Relaxed point defects in PtSn3Pb2O12 (P2/c)

Each is one defect in a periodic cell, named by the atoms that it adds and removes. Nearby atoms may have rearranged, and its site needn't be the most stable one. Unless it was free, the lattice is the bulk crystal's, which may come from another functional.

One interstitial Sn atom (O96Pb16Pt8Sn25, charge +4), loosely relaxed in r2SCAN+rVV10:
145
Lattice="9.5918 -5.7454 -0.1667 9.5918 5.7454 -0.1667 -0.2781 0 15.9048" pbc="T T T"
O 18.088 -0.563 -0.069
O 13.351 -0.589 0.101
O 3.788 -0.561 0.225
O 8.59 -0.549 0.195
O 13.139 2.265 0.178
O 8.342 -3.489 0.33
O 13.039 -3.534 0.307
O 8.321 2.303 0.269
Sn 9.605 -4.858 1.002
Pb 7.165 -1.781 1.093
Pb 11.938 -1.766 1.085
Sn 14.335 0.948 1.051
Sn 9.605 1.045 1.109
Pb 12.014 3.94 1.078
Sn 4.87 0.966 1.152
Pb 7.141 3.94 1.171
O 10.893 2.293 2.038
O 6.036 -3.459 2.063
O 6.055 2.266 2.146
O 10.839 -3.559 2.23
O 5.878 -0.548 2.221
O 15.45 -0.473 2.152
O 10.65 -0.434 2.165
O 0.945 -0.57 2.26
O 13.162 -2.22 2.835
O 3.669 0.48 2.842
O 13.262 0.655 2.855
O 8.431 0.756 2.865
O 13.176 3.494 2.863
O 8.424 -4.96 2.962
O 8.29 -2.05 3.009
O 8.302 3.588 2.997
Sn 12.393 -3.864 3.737
Sn 11.935 2.014 3.745
Sn 9.52 -3.404 3.797
Pt 14.291 -0.842 3.753
Pt 9.528 -0.577 3.803
Pt 9.524 4.947 3.801
Sn 6.646 -3.87 3.871
Pt 4.757 -0.838 3.855
Sn 7.116 2.011 3.86
O 10.624 -4.955 4.636
O 10.762 -2.061 4.589
O 10.75 3.589 4.606
O 10.626 0.753 4.743
O 5.873 3.49 4.743
O 5.887 -2.219 4.768
O 15.381 0.472 4.767
O 5.793 0.651 4.753
O 18.106 -0.571 5.343
O 8.205 -3.56 5.367
O 13.173 -0.553 5.388
O 8.407 -0.439 5.441
O 13.015 -3.46 5.543
O 3.598 -0.472 5.455
O 12.998 2.264 5.459
O 8.16 2.293 5.566
Pb 11.911 3.936 6.433
Pb 7.111 -1.765 6.517
Pb 11.881 -1.787 6.51
Sn 9.447 1.044 6.495
Sn 14.179 0.962 6.457
Pb 7.036 3.939 6.527
Sn 9.448 -4.859 6.598
Sn 4.715 0.948 6.554
O 6.012 -3.536 7.294
O 10.705 -3.488 7.275
O 10.73 2.302 7.337
O 15.265 -0.561 7.384
O 10.464 -0.548 7.412
O 5.914 2.263 7.426
O 5.7 -0.589 7.505
O 0.963 -0.566 7.667
O 13.008 0.405 8.033
O 17.821 0.41 7.957
O 3.476 0.425 8.139
O 8.251 0.436 8.083
O 13.111 3.34 8.132
O 8.293 -2.394 8.182
O 13.052 -2.393 8.186
O 8.258 3.373 8.225
Pb 11.853 -3.981 9.111
Sn 9.393 -0.989 9.139
Sn 14.184 -1.007 9.094
Pb 11.84 1.809 9.127
Pb 7.021 -3.928 9.184
Sn 4.596 -0.986 9.231
Pb 7.055 1.8 9.199
Sn 9.383 4.72 9.179
O 15.118 0.642 9.936
O 10.315 -5.108 10.01
O 10.781 -2.192 9.96
O 10.337 0.63 10.024
O 10.795 3.561 9.988
O 6.003 -2.167 10.051
O 5.53 0.643 10.096
O 5.987 3.558 10.072
O 17.839 -0.559 10.713
O 13.044 -0.564 10.801
O 8.202 -3.464 10.932
O 12.992 -3.469 10.869
O 8.252 -0.564 10.863
O 3.448 -0.55 10.943
O 8.208 2.282 10.947
O 13.005 2.283 10.866
Sn 11.771 -1.932 11.707
Pt 14.184 0.865 11.678
Sn 11.792 3.819 11.715
Pt 9.386 -4.875 11.753
Sn 7.001 -1.934 11.804
Pt 4.591 0.866 11.834
Pt 9.386 0.858 11.755
Sn 6.982 3.819 11.794
O 5.783 -3.47 12.642
O 10.574 -3.466 12.574
O 10.519 -0.564 12.647
O 15.326 -0.551 12.569
O 5.769 2.283 12.644
O 10.567 2.281 12.562
O 5.73 -0.563 12.711
O 0.933 -0.56 12.793
O 13.247 0.646 13.417
O 12.784 3.562 13.44
O 8.458 -5.109 13.496
O 7.994 -2.192 13.549
O 12.765 -2.162 13.462
O 8.439 0.635 13.491
O 7.979 3.559 13.52
O 3.662 0.65 13.579
Pb 11.751 -3.927 14.324
Sn 14.177 -0.986 14.279
Pb 11.718 1.799 14.31
Sn 9.39 4.719 14.326
Pb 6.921 -3.981 14.399
Sn 4.589 -1.005 14.418
Sn 9.38 -0.988 14.37
Pb 6.931 1.809 14.385
O 5.721 -2.392 15.323
O 10.476 -2.398 15.328
O 10.515 3.372 15.284
O 10.524 0.433 15.429
O 15.298 0.425 15.373
O 5.663 3.342 15.379
O 0.955 0.407 15.549
O 5.766 0.404 15.483

One interstitial Sn atom (O96Pb16Pt8Sn25, charge +2), loosely relaxed in r2SCAN+rVV10:
145
Lattice="9.5918 -5.7454 -0.1667 9.5918 5.7454 -0.1667 -0.2781 0 15.9048" pbc="T T T"
O 13.245 -0.291 -0.195
O 8.456 5.018 0.053
O 13.114 -3.541 0.201
O 13.212 2.327 0.184
O 8.551 -0.774 0.278
O 3.81 -0.629 0.298
O 8.245 2.174 0.284
O 8.405 -3.632 0.401
Sn 14.378 0.974 1.046
Pb 6.707 -1.752 1.091
Pb 12.017 3.858 1.124
Sn 9.508 -5.194 1.169
Sn 9.643 -2.273 1.203
Pb 12.602 -1.695 1.181
Sn 9.554 1.013 1.188
Pb 7.139 3.831 1.212
Sn 4.733 0.933 1.288
O 15.067 -0.812 1.886
O 10.766 -3.729 2.03
O 6.096 -3.578 2.138
O 10.588 -0.716 2.105
O 10.963 2.113 2.05
O 6.037 2.185 2.169
O 10.537 4.927 2.185
O 5.798 -0.464 2.392
O 17.907 0.447 2.733
O 13.179 0.52 2.801
O 8.372 -2.218 2.855
O 8.458 0.619 2.932
O 13.162 3.447 2.924
O 3.524 0.538 3.008
O 8.313 3.409 2.993
O 13.167 -2.377 3.092
Sn 11.861 -3.879 3.825
Pt 14.323 -0.874 3.758
Pt 9.545 -0.817 3.84
Sn 11.949 1.925 3.798
Sn 7.146 -3.822 3.855
Sn 7.092 1.901 3.89
Pt 9.474 4.807 3.859
Pt 4.684 -0.847 3.954
O 10.701 -2.278 4.622
O 15.418 0.608 4.579
O 5.967 -2.232 4.681
O 10.694 3.425 4.662
O 5.932 3.481 4.733
O 10.685 0.542 4.755
O 5.799 0.58 4.846
O 0.996 0.524 4.884
O 18.029 -0.574 5.339
O 12.905 -3.562 5.524
O 8.197 -3.493 5.521
O 13.356 -0.609 5.453
O 8.475 -0.541 5.472
O 12.969 2.212 5.5
O 3.645 -0.587 5.613
O 8.147 2.21 5.582
Pb 11.858 -1.805 6.406
Sn 14.312 0.986 6.365
Pb 11.842 3.92 6.436
Sn 9.468 -4.772 6.452
Pb 7.065 -1.788 6.497
Sn 9.485 0.989 6.461
Pb 7.059 3.915 6.52
Sn 4.66 0.975 6.572
O 10.667 -3.427 7.317
O 10.676 2.313 7.343
O 5.923 -3.426 7.385
O 15.39 -0.486 7.379
O 5.863 2.316 7.43
O 10.567 -0.5 7.458
O 0.958 -0.504 7.624
O 5.758 -0.5 7.557
O 17.913 0.508 7.936
O 13.123 0.496 7.996
O 8.314 0.49 8.094
O 8.255 -2.303 8.225
O 13.024 -2.305 8.155
O 3.5 0.488 8.21
O 13.047 3.42 8.158
O 8.236 3.427 8.256
Sn 14.223 -0.96 9.021
Pb 11.831 -3.905 9.073
Sn 9.424 -0.956 9.128
Pb 11.862 1.811 9.07
Sn 9.417 4.786 9.126
Pb 7.076 -3.899 9.164
Sn 4.609 -0.967 9.227
Pb 7.044 1.808 9.161
O 15.208 0.632 9.923
O 10.387 -5.113 10.049
O 10.763 -2.177 10.007
O 10.767 3.554 9.974
O 5.99 -2.17 10.067
O 5.576 0.627 10.142
O 10.398 0.634 10.054
O 5.966 3.558 10.062
O 17.89 -0.552 10.706
O 13.093 -0.547 10.763
O 13.003 2.29 10.835
O 12.975 -3.463 10.862
O 8.276 -0.538 10.855
O 8.193 2.282 10.926
O 8.207 -3.455 10.96
O 3.48 -0.564 10.967
Pt 14.216 0.904 11.617
Sn 11.826 -1.903 11.698
Pt 9.389 0.9 11.741
Sn 11.787 3.811 11.682
Pt 9.411 -4.86 11.756
Sn 7.009 -1.89 11.784
Pt 4.584 0.892 11.835
Sn 7.014 3.83 11.752
O 15.395 -0.486 12.526
O 5.782 -3.421 12.597
O 10.549 -3.409 12.577
O 10.566 -0.5 12.631
O 5.731 2.344 12.624
O 10.55 2.316 12.58
O 5.74 -0.515 12.732
O 0.974 -0.534 12.802
O 13.266 0.687 13.329
O 8.353 0.641 13.438
O 12.745 3.591 13.441
O 8.536 -5.089 13.526
O 8.01 -2.176 13.547
O 12.748 -2.134 13.482
O 7.969 3.549 13.505
O 3.686 0.735 13.616
Sn 14.227 -0.943 14.187
Pb 6.936 -4.005 14.313
Pb 11.646 -3.953 14.331
Sn 9.392 -0.911 14.271
Pb 11.74 1.769 14.33
Sn 9.423 4.666 14.307
Sn 4.536 -0.96 14.394
Pb 6.831 1.8 14.38
O 5.677 -2.435 15.182
O 15.344 0.46 15.346
O 10.516 3.324 15.314
O 10.5 -2.251 15.398
O 10.358 0.512 15.415
O 5.635 3.382 15.364
O 0.912 0.344 15.629
O 5.739 0.349 15.589

O in place of one Pb atom (O97Pb15Pt8Sn24, charge -2), loosely relaxed in r2SCAN+rVV10:
144
Lattice="9.5918 -5.7454 -0.1667 9.5918 5.7454 -0.1667 -0.2781 0 15.9048" pbc="T T T"
O 13.141 -0.24 -0.158
O 18.101 -0.549 -0.012
O 13.286 -3.353 0.234
O 8.498 -0.56 0.204
O 13.212 2.426 0.226
O 8.293 -3.5 0.312
O 3.704 -0.511 0.252
O 8.354 2.257 0.357
Sn 14.287 0.939 1.04
Pb 11.953 3.953 1.104
Sn 9.565 -4.784 1.16
Pb 7.158 -1.859 1.197
Sn 9.607 0.897 1.173
Sn 4.765 0.991 1.222
Pb 7.177 3.935 1.201
O 12.177 -1.457 1.853
O 15.221 -0.661 1.964
O 10.93 2.138 2.036
O 6.058 -3.572 2.128
O 10.79 -3.616 2.113
O 10.576 -0.819 2.132
O 10.507 5.09 2.142
O 5.773 -0.573 2.205
O 6.078 2.22 2.153
O 17.936 0.507 2.744
O 12.862 -1.993 2.887
O 8.478 0.567 2.919
O 13.288 0.728 2.899
O 13.067 3.543 2.922
O 8.3 -2.273 3.008
O 3.637 0.618 3.001
O 8.31 3.464 2.99
Sn 11.798 -3.92 3.725
Pt 14.289 -0.789 3.718
Sn 7.118 -3.826 3.829
Pt 9.561 -0.901 3.808
Sn 7.132 1.908 3.826
Sn 11.925 1.973 3.78
Pt 9.484 4.856 3.826
Pt 4.726 -0.839 3.878
O 5.892 -2.287 4.702
O 10.681 -2.336 4.658
O 10.682 0.541 4.705
O 15.493 0.541 4.661
O 10.673 3.442 4.657
O 5.874 3.464 4.676
O 5.873 0.555 4.793
O 1.031 0.489 4.934
O 12.956 -3.537 5.365
O 13.294 -0.575 5.429
O 8.497 -0.604 5.473
O 12.946 2.219 5.512
O 8.487 5.104 5.534
O 8.14 -3.563 5.569
O 3.691 -0.601 5.571
O 8.139 2.182 5.56
Pb 11.865 -1.847 6.376
Sn 9.498 0.954 6.415
Sn 14.291 0.975 6.366
Pb 11.842 3.939 6.411
Sn 9.458 -4.801 6.461
Pb 7.051 -1.819 6.465
Sn 4.678 0.969 6.487
Pb 7.018 3.899 6.46
O 10.702 -3.479 7.304
O 10.676 2.292 7.322
O 5.893 -3.439 7.418
O 10.569 -0.531 7.439
O 15.353 -0.527 7.367
O 5.87 2.285 7.404
O 5.76 -0.51 7.533
O 0.958 -0.527 7.658
O 17.899 0.495 7.946
O 13.12 0.504 8.014
O 13.036 -2.324 8.123
O 3.516 0.504 8.148
O 8.332 0.505 8.083
O 8.246 -2.303 8.217
O 8.21 3.435 8.229
O 13.021 3.449 8.154
Sn 14.21 -0.975 9.037
Pb 11.846 -3.932 9.086
Sn 9.421 -0.956 9.123
Pb 11.849 1.824 9.083
Pb 7.073 -3.901 9.184
Sn 4.608 -0.95 9.215
Pb 7.058 1.817 9.177
Sn 9.389 4.765 9.155
O 15.212 0.61 9.922
O 10.368 -5.118 10.036
O 10.774 -2.184 9.971
O 10.758 3.546 10.002
O 5.976 -2.168 10.067
O 5.571 0.633 10.132
O 10.399 0.621 10.052
O 5.97 3.55 10.075
O 13.061 -0.577 10.749
O 17.843 -0.568 10.707
O 13.01 -3.457 10.83
O 8.25 -0.554 10.836
O 13.021 2.284 10.825
O 8.224 -3.448 10.948
O 3.439 -0.561 10.941
O 8.207 2.274 10.946
Pt 14.207 0.853 11.63
Sn 11.781 -1.952 11.723
Sn 11.783 3.776 11.743
Pt 9.409 -4.884 11.766
Sn 6.985 -1.906 11.807
Pt 9.394 0.844 11.769
Sn 6.98 3.809 11.821
Pt 4.566 0.865 11.855
O 5.804 -3.49 12.612
O 10.643 -3.512 12.578
O 10.506 -0.591 12.637
O 15.316 -0.563 12.561
O 10.628 2.214 12.602
O 5.669 -0.581 12.719
O 5.804 2.251 12.664
O 0.906 -0.608 12.794
O 13.216 0.634 13.293
O 12.862 -2.18 13.391
O 8.316 0.515 13.41
O 12.822 3.531 13.446
O 8.419 -5.126 13.473
O 7.986 -2.201 13.512
O 8.061 3.53 13.51
O 3.542 0.648 13.561
Sn 14.12 -0.939 14.339
Pb 6.926 -3.93 14.413
Sn 9.388 -1.025 14.41
Pb 11.807 1.732 14.417
Sn 9.399 4.78 14.389
Pb 11.748 -3.764 14.533
Sn 4.536 -0.934 14.469
Pb 6.979 1.813 14.451
O 10.432 -2.377 15.304
O 5.745 -2.293 15.315
O 15.298 0.499 15.338
O 10.292 0.608 15.32
O 10.558 3.405 15.258
O 5.807 3.476 15.314
O 5.692 0.485 15.491
O 0.897 0.453 15.616

O in place of one Pt atom (O97Pb16Pt7Sn24, charge -2), loosely relaxed in r2SCAN+rVV10:
144
Lattice="9.5918 -5.7454 -0.1667 9.5918 5.7454 -0.1667 -0.2781 0 15.9048" pbc="T T T"
O 18.025 -0.454 -0.006
O 8.43 -0.419 0.005
O 13.312 -0.492 0.09
O 13.114 -3.383 0.236
O 3.601 -0.453 0.197
O 13.199 2.335 0.204
O 8.431 2.36 0.244
O 8.392 -3.339 0.409
Sn 14.38 0.988 1.114
Sn 9.554 -4.776 1.212
Pb 11.921 -1.751 1.175
Sn 9.54 0.929 1.237
Pb 7.176 3.902 1.208
Pb 12.002 3.906 1.159
Pb 7.272 -1.613 1.295
Sn 4.695 0.988 1.27
O 10.459 -0.66 2.034
O 10.906 2.178 2.042
O 10.901 -3.589 2.087
O 6.151 -3.52 2.14
O 5.559 -0.71 2.127
O 15.389 -0.571 2.072
O 5.936 2.29 2.145
O 10.491 5.071 2.081
O 8.075 0.581 2.566
O 13.225 0.552 2.836
O 18.031 0.59 2.799
O 13.069 -2.278 2.953
O 3.572 0.507 3
O 13.084 3.421 2.953
O 8.29 3.458 2.982
O 8.135 -2.145 3.289
Pt 14.318 -0.905 3.734
Sn 11.945 -3.883 3.802
Sn 7.113 1.85 3.769
Sn 11.879 1.825 3.793
Pt 9.528 4.823 3.814
Sn 7.045 -3.924 3.887
Pt 4.695 -0.919 3.905
O 8.953 -1.399 4.142
O 10.653 3.387 4.63
O 5.819 -2.37 4.748
O 10.725 0.523 4.74
O 15.441 0.478 4.675
O 5.925 3.429 4.702
O 5.821 0.534 4.756
O 10.653 -2.831 4.939
O 1.176 0.343 4.889
O 8.212 -0.615 5.107
O 13.315 -0.669 5.439
O 8.117 2.113 5.523
O 12.967 2.188 5.493
O 8.567 5.118 5.526
O 8.06 -3.64 5.618
O 3.788 -0.697 5.657
O 3.483 2.134 5.652
Pb 11.857 -1.913 6.348
Sn 9.573 0.939 6.279
Sn 9.612 -4.708 6.353
Sn 14.259 0.937 6.377
Pb 7.08 3.915 6.448
Pb 11.829 3.907 6.369
Pb 7.015 -1.876 6.482
Sn 4.761 0.924 6.533
O 10.503 -0.599 7.336
O 10.669 2.296 7.324
O 15.384 -0.513 7.39
O 5.913 2.306 7.42
O 5.84 -3.455 7.453
O 10.669 -3.453 7.489
O 1.032 -0.479 7.627
O 5.836 -0.504 7.592
O 17.972 0.539 7.892
O 8.371 0.506 7.977
O 13.099 0.493 8.034
O 8.211 -2.292 8.228
O 13.029 -2.294 8.154
O 3.59 0.521 8.213
O 8.243 3.472 8.225
O 13.022 3.47 8.161
Sn 14.219 -0.963 9.049
Pb 11.894 -3.923 9.124
Sn 9.439 -0.953 9.067
Pb 7.106 1.807 9.127
Pb 11.859 1.871 9.075
Sn 9.432 4.829 9.098
Pb 7.083 -3.949 9.155
Sn 4.635 -0.959 9.232
O 10.776 -2.152 9.999
O 10.398 0.642 9.998
O 15.202 0.623 9.979
O 10.758 3.59 9.994
O 10.422 -5.128 10.097
O 5.97 -2.202 10.083
O 5.975 3.548 10.075
O 5.651 0.611 10.165
O 17.856 -0.541 10.684
O 8.277 -0.55 10.813
O 13.073 -0.541 10.783
O 8.213 -3.451 10.929
O 13.03 -3.439 10.873
O 8.215 2.295 10.908
O 13.002 2.309 10.861
O 3.479 -0.538 10.957
Sn 11.798 -1.901 11.717
Pt 9.4 0.882 11.712
Pt 14.197 0.889 11.683
Sn 11.779 3.852 11.72
Pt 9.384 -4.865 11.77
Sn 6.999 -1.914 11.792
Sn 6.992 3.836 11.792
Pt 4.618 0.879 11.855
O 10.586 2.297 12.547
O 10.596 -3.457 12.566
O 15.3 -0.558 12.568
O 10.527 -0.533 12.618
O 5.804 -3.446 12.682
O 5.815 2.28 12.671
O 5.725 -0.552 12.754
O 0.91 -0.542 12.842
O 12.828 -2.162 13.434
O 8.37 0.626 13.387
O 13.171 0.65 13.373
O 12.826 3.576 13.431
O 8.337 -5.097 13.465
O 8.052 -2.17 13.495
O 3.576 0.635 13.538
O 8.033 3.576 13.501
Sn 14.156 -0.916 14.317
Pb 11.72 -3.885 14.368
Sn 9.392 -0.914 14.351
Pb 11.717 1.866 14.351
Sn 9.333 4.826 14.41
Pb 6.957 -3.825 14.508
Sn 4.561 -0.935 14.496
Pb 6.964 1.825 14.451
O 10.547 -2.27 15.229
O 15.246 0.57 15.331
O 5.76 3.473 15.333
O 10.574 3.507 15.26
O 5.79 -2.217 15.408
O 10.429 0.573 15.372
O 5.604 0.571 15.519
O 0.798 0.572 15.579

O in place of one Pt atom (O97Pb16Pt7Sn24, charge -1, atomic moments summing to 0.9 μB), loosely relaxed in r2SCAN+rVV10:
144
Lattice="9.5918 -5.7454 -0.1667 9.5918 5.7454 -0.1667 -0.2781 0 15.9048" pbc="T T T"
O 18.045 -0.464 -0.007
O 8.463 -0.466 0.063
O 13.32 -0.484 0.085
O 13.121 -3.383 0.225
O 3.618 -0.457 0.214
O 13.198 2.336 0.214
O 8.422 2.335 0.257
O 8.376 -3.352 0.396
Sn 14.39 0.996 1.111
Sn 9.56 -4.771 1.197
Pb 7.228 -1.663 1.247
Pb 11.931 -1.738 1.157
Pb 7.19 3.906 1.204
Pb 11.995 3.913 1.163
Sn 9.548 0.926 1.258
Sn 4.706 0.998 1.263
O 10.89 -3.561 2.065
O 5.611 -0.683 2.148
O 10.549 -0.599 2.083
O 15.407 -0.555 2.07
O 10.897 2.208 2.055
O 5.964 2.287 2.134
O 10.524 5.12 2.109
O 6.177 -3.497 2.154
O 8.118 0.577 2.626
O 13.256 0.581 2.842
O 18.024 0.601 2.786
O 13.104 -2.281 2.919
O 13.106 3.434 2.941
O 3.589 0.526 3.005
O 8.309 3.478 2.989
O 8.261 -2.162 3.288
Pt 14.326 -0.898 3.721
Sn 11.93 -3.844 3.772
Sn 11.89 1.846 3.79
Sn 7.123 1.868 3.769
Pt 9.53 4.86 3.818
Sn 7.059 -3.937 3.904
Pt 4.707 -0.905 3.904
O 9.05 -1.326 4.057
O 10.678 3.437 4.638
O 5.861 -2.348 4.731
O 15.443 0.483 4.68
O 5.911 3.416 4.697
O 10.661 -2.594 4.805
O 5.852 0.525 4.774
O 10.739 0.562 4.767
O 1.112 0.46 4.902
O 8.357 -0.727 5.139
O 13.314 -0.666 5.42
O 13.002 -3.596 5.484
O 8.117 2.095 5.531
O 12.988 2.204 5.491
O 8.529 5.103 5.52
O 8.091 -3.619 5.614
O 3.759 -0.667 5.627
Sn 9.587 0.964 6.311
Sn 9.536 -4.787 6.424
Pb 11.852 -1.869 6.361
Sn 14.248 0.919 6.378
Pb 11.847 3.901 6.391
Pb 6.98 -1.908 6.506
Sn 4.729 0.936 6.516
Pb 7.054 3.888 6.453
O 10.675 -3.468 7.392
O 10.5 -0.584 7.361
O 15.365 -0.537 7.387
O 5.887 2.293 7.421
O 10.678 2.305 7.353
O 5.842 -3.49 7.459
O 1.005 -0.514 7.648
O 5.809 -0.516 7.571
O 17.935 0.504 7.927
O 8.345 0.488 7.967
O 13.083 0.47 8.026
O 13.015 -2.306 8.147
O 8.213 -2.312 8.215
O 3.565 0.507 8.194
O 8.234 3.445 8.22
O 13.033 3.45 8.166
Pb 11.865 -3.928 9.096
Sn 9.417 -0.954 9.075
Sn 14.208 -0.98 9.052
Pb 7.095 1.799 9.133
Pb 11.865 1.848 9.093
Sn 9.416 4.787 9.127
Pb 7.067 -3.952 9.184
Sn 4.62 -0.957 9.234
O 10.76 -2.165 9.982
O 10.375 0.642 10.002
O 15.184 0.614 9.976
O 10.761 3.571 10.005
O 10.403 -5.131 10.077
O 5.97 -2.195 10.078
O 5.971 3.544 10.075
O 5.63 0.615 10.153
O 17.845 -0.547 10.691
O 8.261 -0.547 10.816
O 13.056 -0.544 10.778
O 8.212 -3.447 10.934
O 13.013 -3.446 10.854
O 8.21 2.293 10.91
O 13.005 2.302 10.866
O 3.466 -0.542 10.955
Sn 11.786 -1.913 11.707
Pt 9.391 0.877 11.722
Pt 14.189 0.878 11.684
Sn 11.777 3.842 11.727
Pt 9.383 -4.868 11.764
Sn 6.988 -1.908 11.797
Pt 4.603 0.879 11.85
Sn 6.983 3.828 11.797
O 10.587 -3.46 12.563
O 15.299 -0.559 12.57
O 10.517 -0.545 12.617
O 10.582 2.287 12.556
O 5.797 -3.454 12.668
O 5.713 -0.551 12.749
O 5.802 2.278 12.671
O 0.91 -0.545 12.834
O 12.818 -2.162 13.428
O 8.36 0.615 13.401
O 13.174 0.649 13.38
O 12.82 3.569 13.436
O 8.347 -5.104 13.461
O 8.035 -2.172 13.504
O 3.574 0.638 13.539
O 8.031 3.571 13.505
Sn 14.154 -0.926 14.314
Pb 11.719 -3.882 14.363
Sn 9.386 -0.922 14.355
Pb 11.715 1.855 14.363
Sn 9.342 4.815 14.403
Pb 6.948 -3.85 14.481
Sn 4.551 -0.935 14.49
Pb 6.958 1.829 14.451
O 10.538 -2.278 15.237
O 15.259 0.558 15.336
O 5.759 3.467 15.339
O 10.572 3.499 15.268
O 5.767 -2.245 15.387
O 10.422 0.562 15.381
O 5.623 0.545 15.523
O 0.809 0.564 15.573

O in place of one Sn atom (O97Pb16Pt8Sn23, charge -2), loosely relaxed in r2SCAN+rVV10:
144
Lattice="9.5918 -5.7454 -0.1667 9.5918 5.7454 -0.1667 -0.2781 0 15.9048" pbc="T T T"
O 18.016 -0.507 0.002
O 13.278 -0.43 0.027
O 3.642 -0.466 0.112
O 8.465 -0.466 0.114
O 8.387 2.336 0.242
O 13.212 2.387 0.231
O 13.137 -3.45 0.27
O 8.393 -3.444 0.29
Sn 14.379 1.005 1.08
Pb 7.213 -1.823 1.175
Sn 9.565 1.013 1.167
Pb 7.137 3.879 1.194
Pb 12.07 4.054 1.245
Sn 9.47 -4.83 1.271
Pb 12.124 -1.757 1.258
Sn 4.714 0.919 1.295
O 10.472 -0.617 2.05
O 15.38 -0.565 2.012
O 10.95 2.2 2.015
O 6.156 -3.571 2.123
O 5.746 -0.68 2.136
O 6.089 2.147 2.097
O 10.429 5.064 2.143
O 10.693 -3.333 2.196
O 3.52 0.241 2.817
O 13.201 0.537 2.78
O 13.272 -2.228 2.921
O 8.4 0.619 2.889
O 18.025 0.584 2.879
O 13.218 3.341 2.931
O 8.259 -2.258 2.977
O 8.264 3.459 2.954
O 11.031 -3.514 3.544
Pt 9.455 -0.864 3.741
Pt 14.359 -0.826 3.702
Pt 4.744 -0.926 3.85
Sn 7.093 1.938 3.844
Sn 11.928 1.864 3.755
Sn 7.123 -3.805 3.901
Pt 9.497 4.795 3.888
O 10.46 -2.39 4.503
O 10.644 0.5 4.637
O 10.601 3.298 4.606
O 5.973 -2.282 4.747
O 5.822 0.565 4.714
O 15.448 0.62 4.668
O 5.943 3.503 4.698
O 1.141 0.144 5.141
O 12.971 -3.597 5.438
O 13.285 -0.589 5.366
O 8.464 -0.606 5.456
O 12.888 2.174 5.498
O 8.18 -3.585 5.62
O 3.892 -0.786 5.643
O 8.116 2.143 5.582
O 8.473 5.046 5.581
Pb 11.96 -2.011 6.26
Pb 11.76 4.038 6.289
Sn 9.536 0.93 6.374
Sn 14.26 0.978 6.358
Sn 9.508 -4.856 6.458
Pb 7.072 -1.829 6.514
Sn 4.675 0.958 6.46
Pb 7.019 3.873 6.521
O 10.656 -3.453 7.323
O 10.615 -0.62 7.313
O 10.663 2.318 7.278
O 5.863 -3.431 7.447
O 15.333 -0.52 7.377
O 5.879 2.276 7.436
O 5.84 -0.454 7.574
O 1.007 -0.498 7.788
O 17.906 0.502 7.972
O 8.422 0.515 8.085
O 13.137 0.541 8.05
O 12.981 3.505 8.098
O 12.993 -2.286 8.193
O 3.564 0.529 8.188
O 8.234 -2.284 8.278
O 8.22 3.439 8.283
Pb 11.85 1.903 9.028
Pb 11.84 -3.936 9.066
Sn 9.51 -0.955 9.066
Sn 14.201 -0.964 9.054
Pb 7.056 -3.908 9.181
Sn 4.621 -0.959 9.178
Pb 7.076 1.785 9.159
Sn 9.388 4.787 9.186
O 10.757 -2.211 10.018
O 10.47 0.612 10.044
O 15.215 0.602 9.987
O 10.73 3.545 10.042
O 10.4 -5.122 10.107
O 5.962 -2.182 10.087
O 5.975 3.549 10.082
O 5.627 0.593 10.153
O 17.863 -0.558 10.748
O 8.315 -0.559 10.824
O 13.082 -0.578 10.805
O 12.996 2.293 10.837
O 12.986 -3.476 10.855
O 3.472 -0.562 10.938
O 8.209 2.264 10.947
O 8.203 -3.472 10.97
Sn 11.802 -1.94 11.727
Pt 9.425 0.858 11.746
Pt 14.188 0.882 11.668
Sn 11.792 3.822 11.727
Pt 9.403 -4.876 11.805
Sn 7.029 -1.891 11.787
Pt 4.593 0.871 11.83
Sn 6.991 3.817 11.806
O 10.587 -3.464 12.628
O 5.803 -3.443 12.634
O 15.316 -0.544 12.568
O 10.602 2.279 12.602
O 10.532 -0.577 12.653
O 5.739 -0.54 12.727
O 5.784 2.283 12.651
O 0.932 -0.558 12.873
O 8.39 0.6 13.426
O 13.168 0.657 13.368
O 12.854 3.561 13.414
O 8.402 -5.121 13.504
O 8.046 -2.17 13.523
O 12.82 -2.182 13.454
O 3.57 0.645 13.524
O 8.024 3.566 13.533
Sn 14.153 -0.92 14.289
Pb 6.94 -3.898 14.412
Pb 11.723 -3.902 14.425
Sn 4.58 -0.928 14.445
Sn 9.408 -0.949 14.409
Pb 6.934 1.808 14.418
Pb 11.754 1.894 14.406
Sn 9.363 4.793 14.451
O 5.765 -2.285 15.324
O 15.251 0.545 15.307
O 5.725 3.447 15.323
O 10.601 3.515 15.342
O 10.604 -2.241 15.37
O 10.434 0.574 15.399
O 5.635 0.534 15.497
O 0.812 0.563 15.69
